Relaxed structures from a DFT study of Se on S's site in free-standing monolayer WSSe (Janus 2H)

They can include metastable forms and reference structures, such as a clean host or a free molecule. Learned potentials proposed many of the starting structures, and made any amorphous part.

A slab (S35Se37W36, charge +2), relaxed in r2SCAN+rVV10:
108
Lattice="19.4011 0 0 -9.7005 16.8018 0 0 0 19" pbc="T T F"
Se 3.235 1.864 7.807
Se 6.462 1.864 7.791
Se 9.7 1.871 7.785
Se 12.938 1.864 7.785
Se 16.168 1.864 7.801
Se -1.61 4.662 7.802
Se 1.613 4.661 7.805
Se 4.85 4.67 7.793
Se 8.087 4.665 7.786
Se 11.313 4.665 7.783
Se 14.552 4.671 7.787
Se -3.237 7.466 7.787
Se 0.001 7.469 7.793
Se 3.238 7.465 7.79
Se 6.464 7.465 7.787
Se 9.701 7.473 7.785
Se 12.938 7.466 7.785
Se -4.85 10.274 7.787
Se -1.613 10.265 7.787
Se 1.613 10.265 7.787
Se 4.851 10.272 7.786
Se 8.089 10.266 7.787
Se 11.314 10.267 7.788
Se -6.463 13.067 7.793
Se -3.239 13.067 7.789
Se -0.001 13.072 7.786
Se 3.239 13.066 7.786
Se 6.465 13.066 7.789
Se 9.702 13.073 7.794
Se -8.088 15.868 7.808
Se -4.854 15.874 7.798
Se -1.615 15.866 7.788
Se 1.613 15.866 7.785
Se 4.854 15.874 7.791
Se 8.091 15.868 7.804
Se 0.001 1.871 7.856
W 9.701 0.011 9.485
W 1.648 2.806 9.523
W 4.857 2.812 9.496
W 8.076 2.795 9.487
W 11.326 2.795 9.483
W 14.545 2.812 9.489
W 17.754 2.806 9.519
W -3.227 5.6 9.491
W 0 5.618 9.5
W 3.228 5.6 9.495
W 6.479 5.596 9.488
W 9.701 5.612 9.484
W 12.923 5.596 9.484
W -4.851 8.413 9.486
W -1.627 8.397 9.489
W 1.628 8.397 9.489
W 4.852 8.414 9.487
W 8.075 8.395 9.486
W 11.327 8.395 9.485
W -3.223 11.195 9.487
W 0.001 11.213 9.486
W 3.224 11.196 9.486
W 6.476 11.194 9.487
W 9.701 11.21 9.489
W 12.925 11.194 9.489
W -8.072 13.991 9.497
W -4.848 14.011 9.493
W -1.625 13.995 9.488
W 1.627 13.995 9.485
W 4.849 14.011 9.488
W 8.073 13.991 9.494
W -6.472 16.794 9.506
W -3.221 16.796 9.492
W 3.222 16.795 9.486
W 6.473 16.794 9.5
W 9.701 16.788 9.521
S 3.262 1.862 11.038
S 6.471 1.864 11.021
S 9.703 1.872 11.015
S 12.933 1.864 11.015
S 16.138 1.861 11.031
S -1.622 4.685 11.031
S 1.621 4.686 11.034
S 4.857 4.677 11.022
S 8.093 4.665 11.016
S 11.312 4.664 11.013
S 14.545 4.676 11.017
S -3.242 7.47 11.018
S 0 7.483 11.022
S 3.242 7.472 11.02
S 6.464 7.466 11.017
S 9.701 7.473 11.015
S 12.938 7.464 11.014
S -4.849 10.272 11.017
S -1.611 10.267 11.017
S 1.613 10.268 11.017
S 4.85 10.274 11.016
S 8.088 10.263 11.017
S 11.313 10.262 11.018
S -6.458 13.058 11.023
S -3.235 13.063 11.019
S 0.001 13.074 11.016
S 3.237 13.064 11.016
S 6.458 13.059 11.019
S 9.7 13.066 11.023
S -8.076 15.847 11.038
S 8.074 15.847 11.034
S -4.842 15.869 11.027
S -1.607 15.864 11.018
S 1.611 15.865 11.015
S 4.842 15.87 11.021
Se -0.001 1.873 11.217

A slab (S35Se37W36, charge +1, net moment 1 μB), relaxed in r2SCAN+rVV10:
108
Lattice="19.4011 0 0 -9.7005 16.8018 0 0 0 19" pbc="T T F"
Se 3.231 1.869 7.806
Se 6.469 1.865 7.79
Se 9.699 1.865 7.786
Se 12.934 1.868 7.788
Se 16.173 1.866 7.804
Se -1.615 4.666 7.804
Se 1.618 4.663 7.805
Se 4.848 4.665 7.792
Se 8.083 4.669 7.786
Se 11.319 4.666 7.786
Se 14.55 4.665 7.79
Se -3.231 7.466 7.789
Se -0.001 7.462 7.794
Se 3.233 7.469 7.789
Se 6.469 7.466 7.786
Se 9.699 7.466 7.785
Se 12.934 7.469 7.786
Se -4.851 10.267 7.786
Se -1.616 10.269 7.787
Se 1.618 10.266 7.787
Se 4.848 10.266 7.786
Se 8.084 10.269 7.786
Se 11.32 10.267 7.786
Se -6.466 13.07 7.79
Se -3.232 13.068 7.788
Se -0.002 13.067 7.786
Se 3.234 13.07 7.787
Se 6.469 13.067 7.789
Se 9.7 13.067 7.791
Se -8.083 15.869 7.806
Se -4.855 15.869 7.796
Se -1.618 15.87 7.788
Se 1.619 15.867 7.787
Se 4.851 15.868 7.793
Se 8.086 15.872 7.805
Se -0.001 1.865 7.855
W 3.238 0.002 9.503
W 12.932 0.003 9.488
W 1.634 2.81 9.52
W 4.861 2.798 9.494
W 8.086 2.804 9.486
W 11.312 2.798 9.485
W 14.548 2.798 9.492
W 17.764 2.817 9.519
W 0.004 5.602 9.501
W 3.238 5.61 9.493
W 6.465 5.599 9.487
W 9.705 5.598 9.484
W 12.933 5.606 9.486
W 16.16 5.603 9.492
W -4.847 8.4 9.485
W -1.617 8.407 9.488
W 1.614 8.401 9.488
W 4.855 8.4 9.486
W 8.084 8.405 9.484
W 11.313 8.398 9.484
W -6.466 11.203 9.486
W -3.237 11.199 9.486
W 0.004 11.199 9.486
W 3.234 11.205 9.485
W 6.462 11.197 9.485
W 9.705 11.196 9.487
W -4.844 13.997 9.49
W -1.616 14.005 9.486
W 1.612 13.998 9.485
W 4.853 13.997 9.488
W 8.081 14 9.493
W 11.316 13.993 9.494
W -3.234 16.799 9.49
W 0.004 16.799 9.485
W 6.458 16.796 9.5
W 9.705 16.775 9.52
S 3.257 1.868 11.035
S 6.478 1.865 11.021
S 9.699 1.864 11.017
S 12.927 1.869 11.019
S 16.147 1.863 11.033
S -1.627 4.692 11.034
S 1.63 4.687 11.035
S 4.854 4.669 11.022
S 8.086 4.671 11.017
S 11.319 4.666 11.016
S 14.542 4.668 11.02
S -3.234 7.472 11.02
S -0.002 7.475 11.024
S 3.237 7.477 11.02
S 6.472 7.467 11.017
S 9.698 7.465 11.015
S 12.933 7.471 11.016
S -4.852 10.265 11.017
S -1.617 10.273 11.018
S 1.62 10.269 11.018
S 4.847 10.266 11.017
S 8.083 10.268 11.016
S 11.321 10.264 11.017
S -6.463 13.064 11.021
S -3.228 13.064 11.019
S -0.002 13.066 11.017
S 3.231 13.069 11.017
S 6.466 13.06 11.02
S 9.698 13.058 11.022
S -8.067 15.847 11.036
S -4.844 15.861 11.025
S -1.614 15.87 11.019
S 1.618 15.865 11.017
S 4.839 15.861 11.023
S 8.07 15.852 11.034
Se -0.002 1.865 11.215

A slab (S35Se37W36, charge +1, net moment 1 μB), relaxed in r2SCAN+rVV10:
108
Lattice="19.4011 0 0 -9.7005 16.8018 0 0 0 19" pbc="T T F"
Se 3.23 1.866 7.81
Se 6.463 1.865 7.789
Se 9.701 1.868 7.783
Se 12.939 1.864 7.79
Se 16.171 1.865 7.811
Se -1.612 4.661 7.81
Se 1.612 4.662 7.81
Se 4.847 4.667 7.791
Se 8.085 4.665 7.781
Se 11.318 4.665 7.781
Se 14.555 4.667 7.792
Se -3.233 7.464 7.789
Se 0.001 7.464 7.795
Se 3.234 7.464 7.789
Se 6.464 7.465 7.781
Se 9.701 7.469 7.777
Se 12.938 7.465 7.781
Se -4.849 10.269 7.782
Se -1.614 10.265 7.785
Se 1.615 10.265 7.785
Se 4.851 10.27 7.783
Se 8.086 10.268 7.781
Se 11.316 10.268 7.78
Se -6.465 13.069 7.788
Se -3.236 13.068 7.785
Se 0.001 13.07 7.784
Se 3.237 13.068 7.786
Se 6.466 13.069 7.79
Se 9.701 13.074 7.791
Se -8.088 15.872 7.81
Se -4.855 15.873 7.795
Se -1.616 15.867 7.785
Se 1.617 15.868 7.786
Se 4.856 15.873 7.798
Se 8.088 15.871 7.811
Se 0 1.869 7.863
W 9.7 0.004 9.483
W 1.642 2.81 9.527
W 4.857 2.806 9.494
W 8.082 2.798 9.482
W 11.32 2.799 9.483
W 14.544 2.805 9.496
W 17.759 2.809 9.528
W -3.234 5.604 9.495
W 0 5.611 9.506
W 3.234 5.603 9.495
W 6.473 5.599 9.482
W 9.701 5.605 9.477
W 12.929 5.599 9.483
W -4.851 8.407 9.482
W -1.621 8.401 9.488
W 1.622 8.401 9.488
W 4.852 8.407 9.482
W 8.081 8.398 9.477
W 11.321 8.399 9.477
W -3.229 11.198 9.482
W 0.001 11.206 9.483
W 3.23 11.198 9.483
W 6.471 11.197 9.483
W 9.701 11.203 9.482
W 12.932 11.197 9.481
W -8.076 13.993 9.494
W -4.848 14.003 9.488
W -1.619 13.998 9.483
W 1.62 13.998 9.484
W 4.849 14.003 9.49
W 8.078 13.993 9.495
W -6.466 16.797 9.506
W -3.226 16.799 9.488
W 3.227 16.798 9.49
W 6.467 16.797 9.508
W 9.701 16.782 9.527
S 3.263 1.863 11.039
S 6.474 1.865 11.019
S 9.701 1.87 11.014
S 12.927 1.865 11.021
S 16.139 1.863 11.042
S -1.625 4.689 11.04
S 1.625 4.689 11.039
S 4.86 4.675 11.021
S 8.09 4.667 11.011
S 11.311 4.667 11.012
S 14.542 4.676 11.022
S -3.241 7.475 11.02
S 0.001 7.483 11.026
S 3.242 7.474 11.019
S 6.468 7.467 11.011
S 9.701 7.471 11.008
S 12.934 7.468 11.011
S -4.85 10.27 11.013
S -1.614 10.27 11.015
S 1.615 10.27 11.016
S 4.851 10.27 11.014
S 8.087 10.262 11.012
S 11.315 10.263 11.011
S -6.458 13.057 11.019
S -3.233 13.064 11.015
S 0 13.071 11.014
S 3.233 13.063 11.017
S 6.46 13.057 11.02
S 9.702 13.061 11.021
S -8.072 15.845 11.039
S 8.074 15.844 11.041
S -4.84 15.865 11.025
S -1.61 15.865 11.016
S 1.61 15.865 11.017
S 4.84 15.865 11.027
Se 0 1.869 11.223

A slab (S35Se37W36), relaxed in r2SCAN+rVV10:
108
Lattice="19.4011 0 0 -9.7005 16.8018 0 0 0 19" pbc="T T F"
Se 3.229 1.867 7.809
Se 6.465 1.866 7.79
Se 9.701 1.866 7.784
Se 12.936 1.865 7.79
Se 16.172 1.866 7.809
Se -1.614 4.663 7.809
Se 1.615 4.664 7.809
Se 4.848 4.666 7.792
Se 8.083 4.666 7.784
Se 11.319 4.666 7.784
Se 14.554 4.665 7.792
Se -3.231 7.466 7.79
Se 0.001 7.462 7.796
Se 3.233 7.466 7.79
Se 6.467 7.467 7.784
Se 9.701 7.467 7.781
Se 12.936 7.466 7.784
Se -4.849 10.267 7.785
Se -1.616 10.266 7.787
Se 1.617 10.266 7.787
Se 4.851 10.268 7.785
Se 8.084 10.269 7.784
Se 11.318 10.269 7.784
Se -6.467 13.069 7.79
Se -3.234 13.069 7.787
Se 0 13.068 7.785
Se 3.235 13.069 7.787
Se 6.468 13.07 7.79
Se 9.701 13.071 7.793
Se -8.086 15.872 7.81
Se -4.855 15.871 7.796
Se -1.618 15.868 7.787
Se 1.618 15.868 7.787
Se 4.855 15.87 7.797
Se 8.087 15.871 7.81
Se 0 1.867 7.861
W 6.47 -0.001 9.488
W 9.7 -0.001 9.484
W 12.932 -0.002 9.489
W 1.638 2.813 9.524
W 4.857 2.801 9.494
W 8.086 2.8 9.483
W 11.316 2.8 9.483
W 14.544 2.8 9.494
W 17.763 2.812 9.525
W -3.237 5.606 9.494
W 0 5.605 9.505
W 3.238 5.606 9.494
W 6.469 5.601 9.484
W 9.701 5.6 9.48
W 12.933 5.601 9.484
W -4.851 8.402 9.483
W -1.617 8.403 9.489
W 1.618 8.403 9.489
W 4.852 8.402 9.484
W 8.085 8.4 9.48
W 11.318 8.4 9.48
W -6.466 11.199 9.484
W -3.233 11.201 9.483
W 0.001 11.201 9.484
W 3.234 11.201 9.484
W 6.467 11.199 9.484
W 9.701 11.199 9.484
W -8.08 13.995 9.494
W -4.848 13.999 9.489
W -1.616 14.001 9.484
W 1.616 14.001 9.484
W 4.849 13.999 9.489
W 8.082 13.995 9.495
W -6.462 16.8 9.505
W 6.463 16.799 9.505
W 9.701 16.778 9.525
S 3.259 1.866 11.037
S 6.476 1.866 11.019
S 9.7 1.866 11.013
S 12.925 1.866 11.019
S 16.142 1.864 11.037
S -1.628 4.69 11.037
S 1.628 4.69 11.036
S 4.858 4.672 11.02
S 8.087 4.668 11.012
S 11.315 4.668 11.012
S 14.544 4.671 11.02
S -3.237 7.475 11.019
S 0.001 7.478 11.024
S 3.239 7.475 11.019
S 6.471 7.469 11.012
S 9.701 7.467 11.01
S 12.932 7.469 11.012
S -4.85 10.267 11.013
S -1.616 10.271 11.015
S 1.618 10.271 11.016
S 4.851 10.268 11.014
S 8.084 10.264 11.013
S 11.318 10.264 11.012
S -6.461 13.06 11.019
S -3.23 13.065 11.015
S 0 13.068 11.014
S 3.231 13.066 11.016
S 6.463 13.06 11.019
S 9.701 13.059 11.021
S -8.069 15.848 11.036
S 8.071 15.848 11.037
S -4.84 15.863 11.024
S -1.614 15.866 11.015
S 1.613 15.866 11.016
S 4.841 15.862 11.024
Se 0 1.867 11.219

A slab (S35Se37W36), relaxed in HSE06:
108
Lattice="19.3317 0 0 -9.6658 16.7417 0 0 0 19" pbc="T T F"
Se 3.218 1.861 7.813
Se 6.443 1.86 7.796
Se 9.665 1.86 7.791
Se 12.889 1.859 7.795
Se 16.114 1.861 7.812
Se -1.609 4.647 7.812
Se 1.609 4.648 7.812
Se 4.831 4.65 7.798
Se 11.277 4.65 7.79
Se 14.5 4.649 7.797
Se 8.054 4.65 7.791
Se -3.221 7.44 7.795
Se 0 7.437 7.801
Se 3.221 7.441 7.795
Se 6.444 7.44 7.791
Se 9.666 7.441 7.789
Se 12.889 7.44 7.79
Se -4.832 10.231 7.791
Se -1.61 10.23 7.792
Se 1.611 10.23 7.792
Se 4.833 10.231 7.791
Se 8.055 10.232 7.79
Se 11.277 10.232 7.79
Se -6.444 13.022 7.795
Se -3.223 13.022 7.793
Se 0 13.022 7.791
Se 3.223 13.022 7.792
Se 6.444 13.022 7.795
Se 9.666 13.023 7.797
Se -8.057 15.815 7.813
Se -4.837 15.814 7.801
Se -1.613 15.812 7.793
Se 1.612 15.812 7.792
Se 4.837 15.814 7.8
Se 8.057 15.815 7.812
Se 0 1.861 7.861
W 6.446 0 9.49
W 9.665 0 9.485
W 12.885 -0.001 9.489
W 1.631 2.803 9.522
W 4.839 2.791 9.494
W 8.056 2.79 9.486
W 11.275 2.79 9.485
W 14.492 2.79 9.493
W 17.701 2.802 9.522
W -3.226 5.586 9.494
W 0 5.586 9.503
W 3.226 5.587 9.494
W 6.446 5.582 9.486
W 9.666 5.581 9.483
W 12.886 5.581 9.486
W -4.834 8.372 9.485
W -1.612 8.373 9.489
W 1.612 8.374 9.489
W 4.834 8.373 9.485
W 8.056 8.371 9.483
W 11.277 8.371 9.483
W -6.443 11.16 9.485
W -3.222 11.161 9.485
W 0 11.162 9.485
W 3.222 11.162 9.485
W 6.444 11.159 9.485
W 9.666 11.159 9.486
W -8.052 13.946 9.494
W -4.831 13.95 9.489
W 4.831 13.949 9.489
W 8.052 13.945 9.493
W -1.611 13.951 9.486
W 1.61 13.951 9.485
W -6.44 16.74 9.504
W 6.44 16.739 9.503
W 9.666 16.719 9.522
S 3.246 1.859 11.032
S 6.452 1.86 11.016
S 9.666 1.86 11.011
S 12.879 1.859 11.015
S 16.086 1.858 11.031
S -1.622 4.672 11.032
S 1.621 4.673 11.032
S 4.84 4.655 11.017
S 8.057 4.652 11.011
S 11.275 4.651 11.01
S 14.492 4.654 11.017
S -3.226 7.448 11.016
S 3.226 7.449 11.016
S 6.446 7.442 11.011
S 9.666 7.441 11.009
S 12.886 7.442 11.01
S 0 7.451 11.02
S -4.833 10.231 11.011
S -1.611 10.234 11.013
S 1.611 10.235 11.013
S 4.833 10.232 11.011
S 8.055 10.229 11.011
S 11.277 10.228 11.01
S -6.439 13.014 11.016
S -3.219 13.02 11.013
S 0 13.021 11.012
S 3.22 13.02 11.013
S 6.44 13.014 11.015
S 9.666 13.013 11.017
S -8.042 15.792 11.031
S -4.825 15.807 11.02
S -1.608 15.81 11.013
S 1.608 15.81 11.013
S 4.824 15.806 11.019
S 8.042 15.792 11.031
Se 0 1.86 11.211

A slab (S35Se37W36, charge -1, net moment 1 μB), relaxed in r2SCAN+rVV10:
108
Lattice="19.4011 0 0 -9.7005 16.8018 0 0 0 19" pbc="T T F"
Se 3.23 1.866 7.811
Se 6.466 1.866 7.794
Se 9.701 1.865 7.789
Se 12.936 1.866 7.794
Se 16.172 1.866 7.811
Se -1.614 4.664 7.811
Se 1.615 4.664 7.811
Se 4.849 4.665 7.796
Se 8.084 4.666 7.789
Se 11.318 4.666 7.789
Se 14.553 4.665 7.796
Se -3.232 7.467 7.794
Se 0 7.463 7.799
Se 3.233 7.466 7.794
Se 6.467 7.466 7.789
Se 9.701 7.467 7.788
Se 12.935 7.466 7.789
Se -4.85 10.267 7.79
Se -1.616 10.266 7.792
Se 1.617 10.266 7.792
Se 4.85 10.267 7.79
Se 8.084 10.268 7.789
Se 11.317 10.268 7.789
Se -6.466 13.069 7.794
Se -3.233 13.068 7.791
Se 0 13.067 7.791
Se 3.234 13.068 7.791
Se 6.467 13.069 7.794
Se 9.701 13.069 7.795
Se -8.085 15.871 7.812
Se -4.854 15.87 7.799
Se -1.617 15.868 7.791
Se 1.618 15.868 7.792
Se 4.855 15.87 7.8
Se 8.086 15.871 7.812
Se 0 1.866 7.865
W 9.701 0 9.485
W 1.641 2.813 9.524
W 4.856 2.8 9.494
W 8.087 2.799 9.486
W 11.314 2.799 9.487
W 14.546 2.801 9.494
W 17.761 2.812 9.524
W -3.237 5.605 9.496
W 0 5.606 9.504
W 3.238 5.605 9.495
W 6.469 5.602 9.487
W 9.701 5.6 9.483
W 12.933 5.602 9.487
W -4.852 8.402 9.485
W -1.616 8.402 9.491
W 1.617 8.402 9.491
W 4.853 8.402 9.485
W 8.083 8.4 9.484
W 11.318 8.4 9.484
W -6.466 11.198 9.486
W -3.233 11.202 9.487
W 0 11.201 9.486
W 3.234 11.202 9.486
W 6.467 11.198 9.487
W 9.701 11.199 9.486
W -4.847 13.999 9.489
W -1.617 14.001 9.487
W 1.618 14.001 9.487
W 4.848 13.999 9.49
W 8.083 13.994 9.495
W 11.319 13.994 9.496
W -6.462 16.8 9.505
W -3.231 16.8 9.491
W 3.232 16.8 9.491
W 6.463 16.8 9.506
W 9.701 16.775 9.523
S 3.26 1.865 11.034
S 6.475 1.867 11.017
S 9.701 1.865 11.014
S 12.927 1.866 11.017
S 16.142 1.865 11.034
S -1.626 4.689 11.033
S 1.627 4.689 11.034
S 4.858 4.67 11.019
S 8.087 4.668 11.012
S 11.315 4.668 11.012
S 14.544 4.67 11.019
S -3.238 7.475 11.017
S 0 7.477 11.023
S 3.239 7.475 11.017
S 6.469 7.469 11.012
S 9.701 7.466 11.01
S 12.933 7.468 11.012
S -4.85 10.266 11.013
S -1.616 10.271 11.015
S 1.617 10.271 11.015
S 4.85 10.266 11.013
S 8.085 10.265 11.012
S 11.317 10.265 11.012
S -6.461 13.06 11.017
S -3.231 13.066 11.015
S 0 13.067 11.013
S 3.232 13.066 11.015
S 6.462 13.061 11.017
S 9.701 13.058 11.02
S -8.07 15.847 11.033
S 8.071 15.847 11.034
S -4.841 15.862 11.022
S -1.613 15.867 11.015
S 1.614 15.867 11.015
S 4.842 15.862 11.022
Se 0 1.866 11.212

A slab (S35Se37W36, charge -1, net moment 1 μB), relaxed in r2SCAN+rVV10:
108
Lattice="19.4011 0 0 -9.7005 16.8018 0 0 0 19" pbc="T T F"
Se 3.231 1.867 7.81
Se 6.467 1.867 7.794
Se 9.701 1.867 7.79
Se 12.935 1.866 7.794
Se 16.171 1.867 7.811
Se -1.615 4.664 7.811
Se 1.616 4.665 7.81
Se 4.849 4.666 7.796
Se 8.084 4.667 7.79
Se 11.318 4.667 7.79
Se 14.552 4.666 7.795
Se -3.232 7.467 7.793
Se 0.001 7.464 7.799
Se 3.234 7.467 7.794
Se 6.467 7.467 7.79
Se 9.701 7.468 7.788
Se 12.935 7.467 7.789
Se -4.849 10.268 7.79
Se -1.616 10.267 7.792
Se 1.617 10.267 7.792
Se 4.85 10.268 7.79
Se 8.084 10.269 7.79
Se 11.318 10.269 7.79
Se -6.466 13.07 7.794
Se -3.233 13.069 7.792
Se 0 13.068 7.791
Se 3.234 13.069 7.792
Se 6.467 13.069 7.794
Se 9.702 13.071 7.796
Se -8.084 15.872 7.811
Se -4.853 15.87 7.8
Se -1.617 15.869 7.793
Se 1.618 15.869 7.792
Se 4.854 15.87 7.8
Se 8.087 15.871 7.81
Se 0 1.867 7.863
W 6.47 0 9.492
W 9.701 0 9.487
W 12.932 -0.001 9.49
W 1.639 2.814 9.523
W 4.857 2.801 9.495
W 8.086 2.801 9.486
W 11.316 2.801 9.487
W 14.544 2.801 9.494
W 17.763 2.813 9.522
W -3.238 5.606 9.495
W 0.001 5.605 9.504
W 3.238 5.606 9.494
W 6.469 5.602 9.488
W 9.701 5.601 9.484
W 12.933 5.602 9.486
W -4.851 8.402 9.486
W -1.617 8.403 9.489
W 1.618 8.403 9.491
W 4.852 8.403 9.487
W 8.084 8.401 9.483
W 11.318 8.401 9.485
W -6.466 11.2 9.486
W -3.232 11.201 9.487
W 0 11.202 9.487
W 3.235 11.201 9.486
W 6.466 11.199 9.487
W 9.701 11.2 9.487
W -8.08 13.997 9.495
W -4.847 14 9.491
W -1.616 14.002 9.487
W 1.616 14.002 9.488
W 4.848 13.999 9.491
W 8.082 13.996 9.494
W -6.461 16.8 9.504
W 6.464 16.799 9.504
W 9.7 16.777 9.523
S 3.258 1.865 11.033
S 6.476 1.868 11.018
S 9.7 1.868 11.013
S 12.926 1.866 11.017
S 16.143 1.866 11.033
S -1.627 4.689 11.032
S 1.628 4.69 11.033
S 4.857 4.672 11.019
S 8.087 4.668 11.013
S 11.316 4.669 11.012
S 14.543 4.672 11.019
S -3.236 7.476 11.017
S 0 7.478 11.021
S 3.238 7.474 11.017
S 6.47 7.47 11.013
S 9.7 7.468 11.01
S 12.932 7.468 11.012
S -4.851 10.268 11.013
S -1.616 10.269 11.015
S 1.618 10.271 11.015
S 4.85 10.268 11.014
S 8.084 10.265 11.012
S 11.319 10.267 11.012
S -6.462 13.061 11.018
S -3.23 13.067 11.016
S -0.001 13.068 11.014
S 3.231 13.065 11.015
S 6.464 13.062 11.017
S 9.701 13.061 11.018
S -8.069 15.85 11.033
S 8.071 15.847 11.033
S -4.842 15.864 11.023
S -1.613 15.867 11.015
S 1.615 15.868 11.015
S 4.841 15.864 11.022
Se -0.001 1.868 11.212

A slab (S35Se37W36, charge -2), relaxed in r2SCAN+rVV10:
108
Lattice="19.4011 0 0 -9.7005 16.8018 0 0 0 19" pbc="T T F"
Se 3.231 1.863 7.809
Se 6.465 1.866 7.802
Se 9.702 1.862 7.79
Se 12.937 1.865 7.804
Se 16.171 1.863 7.811
Se -1.615 4.663 7.818
Se 1.614 4.664 7.819
Se 4.849 4.665 7.801
Se 8.083 4.664 7.797
Se 11.319 4.664 7.797
Se 14.553 4.664 7.803
Se -3.233 7.466 7.804
Se 0.001 7.46 7.801
Se 3.233 7.467 7.804
Se 6.467 7.463 7.789
Se 9.701 7.467 7.798
Se 12.935 7.463 7.79
Se -4.849 10.266 7.795
Se -1.616 10.264 7.8
Se 1.617 10.265 7.8
Se 4.85 10.267 7.797
Se 8.084 10.267 7.795
Se 11.317 10.267 7.796
Se -6.466 13.069 7.803
Se -3.233 13.065 7.792
Se 0.001 13.068 7.802
Se 3.235 13.065 7.793
Se 6.466 13.069 7.804
Se 9.701 13.067 7.796
Se -8.085 15.87 7.817
Se -4.854 15.869 7.805
Se -1.617 15.867 7.798
Se 1.618 15.867 7.8
Se 4.855 15.869 7.806
Se 8.085 15.87 7.819
Se 0 1.87 7.875
W 3.239 0.002 9.508
W 9.7 0.003 9.491
W 16.161 0.001 9.509
W 1.653 2.81 9.528
W 4.845 2.798 9.499
W 8.097 2.795 9.491
W 11.305 2.797 9.492
W 14.556 2.797 9.5
W 17.749 2.812 9.529
W -0.001 5.61 9.509
W 3.239 5.599 9.501
W 6.468 5.605 9.491
W 9.702 5.595 9.489
W 12.933 5.605 9.491
W 16.165 5.599 9.501
W -1.606 8.398 9.496
W 1.606 8.4 9.496
W 4.864 8.399 9.491
W 8.072 8.399 9.489
W 11.33 8.397 9.489
W 14.538 8.401 9.491
W -3.235 11.205 9.491
W 0.001 11.196 9.493
W 3.234 11.205 9.492
W 6.468 11.193 9.492
W 9.7 11.203 9.49
W 12.936 11.193 9.491
W -4.836 13.997 9.494
W -1.629 13.999 9.492
W 1.63 13.998 9.493
W 4.837 13.999 9.496
W 8.094 13.991 9.5
W 11.309 13.993 9.499
W -3.231 16.795 9.495
W 3.234 16.795 9.497
W 9.702 16.773 9.528
S 3.259 1.862 11.041
S 6.474 1.867 11.015
S 9.7 1.863 11.022
S 12.927 1.867 11.017
S 16.143 1.862 11.043
S -1.626 4.687 11.037
S 1.627 4.686 11.035
S 4.859 4.669 11.022
S 8.085 4.665 11.014
S 11.316 4.666 11.015
S 14.543 4.669 11.022
S -3.238 7.475 11.017
S 0.001 7.474 11.032
S 3.239 7.475 11.017
S 6.47 7.465 11.021
S 9.701 7.468 11.009
S 12.932 7.465 11.021
S -4.85 10.266 11.017
S -1.618 10.268 11.017
S 1.619 10.268 11.019
S 4.851 10.265 11.016
S 8.085 10.263 11.015
S 11.317 10.263 11.013
S -6.462 13.062 11.015
S -3.231 13.063 11.023
S 0 13.068 11.013
S 3.232 13.062 11.024
S 6.463 13.061 11.017
S 9.702 13.057 11.026
S -8.069 15.847 11.035
S 8.071 15.847 11.035
S -4.842 15.862 11.024
S -1.614 15.865 11.018
S 1.613 15.865 11.017
S 4.843 15.862 11.027
Se 0.001 1.87 11.211

A slab (S35Se37W36, charge -2, net moment 2 μB), relaxed in r2SCAN+rVV10:
108
Lattice="19.4011 0 0 -9.7005 16.8018 0 0 0 19" pbc="T T F"
Se 3.233 1.865 7.81
Se 6.469 1.865 7.801
Se 9.703 1.864 7.79
Se 12.938 1.866 7.804
Se 16.173 1.866 7.813
Se -1.612 4.665 7.822
Se 1.616 4.664 7.818
Se 4.851 4.666 7.803
Se 8.085 4.665 7.795
Se 11.321 4.665 7.797
Se 14.554 4.665 7.804
Se -3.23 7.467 7.805
Se 0.002 7.461 7.802
Se 3.235 7.467 7.803
Se 6.468 7.465 7.79
Se 9.703 7.467 7.797
Se 12.937 7.465 7.79
Se -4.847 10.266 7.798
Se -1.614 10.265 7.799
Se 1.62 10.265 7.801
Se 4.852 10.266 7.797
Se 8.087 10.267 7.797
Se 11.319 10.267 7.795
Se -6.465 13.069 7.803
Se -3.231 13.066 7.792
Se 0.003 13.067 7.801
Se 3.237 13.067 7.793
Se 6.469 13.069 7.804
Se 9.702 13.068 7.797
Se -8.083 15.871 7.82
Se -4.852 15.868 7.805
Se -1.614 15.866 7.799
Se 1.62 15.867 7.798
Se 4.858 15.869 7.809
Se 8.087 15.871 7.819
Se 0.003 1.868 7.877
W 3.243 0.003 9.508
W 9.704 0.005 9.49
W 16.167 0.004 9.511
W 1.654 2.812 9.528
W 4.85 2.796 9.498
W 8.097 2.798 9.489
W 11.309 2.795 9.491
W 14.555 2.799 9.501
W 17.753 2.809 9.53
W 0.005 5.611 9.511
W 3.237 5.602 9.5
W 6.472 5.607 9.49
W 9.701 5.596 9.488
W 12.936 5.607 9.492
W 16.162 5.603 9.502
W -1.606 8.401 9.496
W 1.61 8.399 9.496
W 4.863 8.4 9.491
W 8.077 8.396 9.488
W 11.328 8.399 9.488
W 14.542 8.398 9.492
W -3.23 11.206 9.491
W 0.001 11.197 9.493
W 3.238 11.206 9.491
W 6.467 11.195 9.492
W 9.705 11.204 9.491
W 12.935 11.195 9.491
W -4.837 13.997 9.494
W -1.623 13.996 9.491
W 1.628 13.999 9.492
W 4.842 13.996 9.497
W 8.093 13.993 9.5
W 11.313 13.99 9.499
W -3.231 16.796 9.494
W 3.232 16.797 9.497
W 9.701 16.772 9.53
S 3.263 1.863 11.04
S 6.478 1.866 11.015
S 9.702 1.864 11.02
S 12.928 1.867 11.018
S 16.144 1.864 11.043
S -1.625 4.689 11.036
S 1.63 4.688 11.037
S 4.861 4.669 11.018
S 8.087 4.666 11.014
S 11.318 4.666 11.013
S 14.543 4.67 11.023
S -3.236 7.476 11.018
S 0.002 7.476 11.031
S 3.24 7.475 11.017
S 6.472 7.466 11.019
S 9.703 7.467 11.009
S 12.933 7.467 11.02
S -4.847 10.267 11.014
S -1.616 10.27 11.018
S 1.621 10.269 11.016
S 4.852 10.265 11.016
S 8.087 10.263 11.013
S 11.319 10.263 11.014
S -6.46 13.061 11.016
S -3.229 13.064 11.022
S 0.003 13.068 11.013
S 3.233 13.064 11.023
S 6.466 13.061 11.017
S 9.703 13.057 11.026
S -8.066 15.846 11.033
S 8.071 15.846 11.037
S -4.84 15.861 11.023
S -1.611 15.865 11.015
S 1.615 15.865 11.018
S 4.845 15.862 11.024
Se 0.004 1.868 11.21
